Relaxed crystal structures

NbSi2 (I4/mmm), relaxed in PBEsol:
{"group": "I4/mmm", "cell": {"a": 3.255, "c": 8.201}, "sites": [["Nb", "2a", 0, 0, 0], ["Si", "4e", 0, 0, 0.3315]]}

VSi2 (Fddd), relaxed in PBEsol:
{"group": "Fddd", "origin": 1, "cell": {"a": 7.926, "b": 4.507, "c": 8.361}, "sites": [["V", "8a", 0, 0, 0], ["Si", "16e", 0.3386, 0, 0]]}
